Relaxed surfaces of MgHg2Te3 (Cc)

Miller indices refer to the conventional cell with roughly a = 8.1 Å, b = 13.9 Å, c = 8.1 Å, beta = 109.6°. A slab's termination, or an adsorbate's site, needn't be the most stable one. Unless it was free, the lattice is the bulk crystal's, which may come from another functional.

A (010) slab with O added as an adsorbate (8 Hg, 4 Mg, 1 O and 12 Te atoms), relaxed in r2SCAN+rVV10 with the first 16 atoms held:
25
Lattice="7.953 0 0 -2.6793 7.5113 0 0 0 25.8684" pbc="T T F"
Te -0.021 2.825 5.676
Te 2.608 6.551 5.652
Hg 7.645 0.204 6.571
Mg 2.31 3.976 6.582
Hg -1.255 3.663 8.022
Hg 1.383 7.444 7.984
Te 4.024 2.752 8.332
Te -1.278 6.502 8.377
Te 2.719 6.524 10.405
Te 0.022 2.75 10.469
Mg -2.608 7.478 10.65
Hg 2.685 3.699 10.721
Hg 1.345 7.455 12.648
Mg -1.269 3.722 12.719
Te -1.318 6.506 12.9
Te 4.059 2.768 12.964
Te -0.005 2.671 15.003
Te 2.742 6.508 14.978
Hg 2.631 3.713 15.339
Hg -2.484 7.316 15.39
Hg 6.092 3.727 16.733
Mg 3.947 0.152 16.958
Te 3.701 2.743 17.724
Te -1.674 6.289 17.838
O 0.217 6.459 17.905

A (010) slab with S added as an adsorbate (8 Hg, 4 Mg, 1 S and 12 Te atoms), relaxed in r2SCAN+rVV10 with the first 16 atoms held:
25
Lattice="7.953 0 0 -2.6793 7.5113 0 0 0 25.8684" pbc="T T F"
Te -0.021 2.825 5.676
Te 2.608 6.551 5.652
Hg 7.645 0.204 6.571
Mg 2.31 3.976 6.582
Hg -1.255 3.663 8.022
Hg 1.383 7.444 7.984
Te 4.024 2.752 8.332
Te -1.278 6.502 8.377
Te 2.719 6.524 10.405
Te 0.022 2.75 10.469
Mg -2.608 7.478 10.65
Hg 2.685 3.699 10.721
Hg 1.345 7.455 12.648
Mg -1.269 3.722 12.719
Te -1.318 6.506 12.9
Te 4.059 2.768 12.964
Hg 7.815 0.084 14.921
Te -0.257 2.962 15.205
Te 2.491 6.554 15.18
Hg 2.544 3.588 15.288
Mg 5.927 1.212 16.949
Hg 5.357 4.762 17.469
Te -1.467 7.179 17.488
Te 3.696 2.702 17.714
S 7.409 0.68 18.75

A (010) slab with S added as an adsorbate (8 Hg, 4 Mg, 1 S and 12 Te atoms), relaxed in r2SCAN+rVV10 with the first 16 atoms held:
25
Lattice="7.953 0 0 -2.6793 7.5113 0 0 0 25.8684" pbc="T T F"
Te -0.021 2.825 5.676
Te 2.608 6.551 5.652
Hg 7.645 0.204 6.571
Mg 2.31 3.976 6.582
Hg -1.255 3.663 8.022
Hg 1.383 7.444 7.984
Te 4.024 2.752 8.332
Te -1.278 6.502 8.377
Te 2.719 6.524 10.405
Te 0.022 2.75 10.469
Mg -2.608 7.478 10.65
Hg 2.685 3.699 10.721
Hg 1.345 7.455 12.648
Mg -1.269 3.722 12.719
Te -1.318 6.506 12.9
Te 4.059 2.768 12.964
Te 0.072 2.7 14.936
Hg 2.657 3.952 15.147
Te 2.664 6.701 15.099
Hg -2.487 7.388 15.388
Mg 3.565 0.29 16.948
Hg 6.586 3.813 17.011
S 2.859 2.595 17.349
Te -1.423 6.468 17.749
Te 4.936 2.194 18.609

A (010) slab (8 Hg, 4 Mg and 12 Te atoms), relaxed in r2SCAN+rVV10 with the first 16 atoms held:
24
Lattice="7.953 0 0 -2.6793 7.5113 0 0 0 25.8684" pbc="T T F"
Te -0.021 2.825 5.676
Te 2.608 6.551 5.652
Hg 7.645 0.204 6.571
Mg 2.31 3.976 6.582
Hg -1.255 3.663 8.022
Hg 1.383 7.444 7.984
Te 4.024 2.752 8.332
Te -1.278 6.502 8.377
Te 2.719 6.524 10.405
Te 0.022 2.75 10.469
Mg -2.608 7.478 10.65
Hg 2.685 3.699 10.721
Hg 1.345 7.455 12.648
Mg -1.269 3.722 12.719
Te -1.318 6.506 12.9
Te 4.059 2.768 12.964
Te 0.058 2.739 14.99
Te 2.676 6.495 15.038
Hg -2.601 7.415 15.342
Hg 2.721 3.677 15.388
Mg 3.636 0.202 16.786
Hg 6.295 3.949 16.792
Te 3.944 2.774 17.716
Te -1.377 6.567 17.691
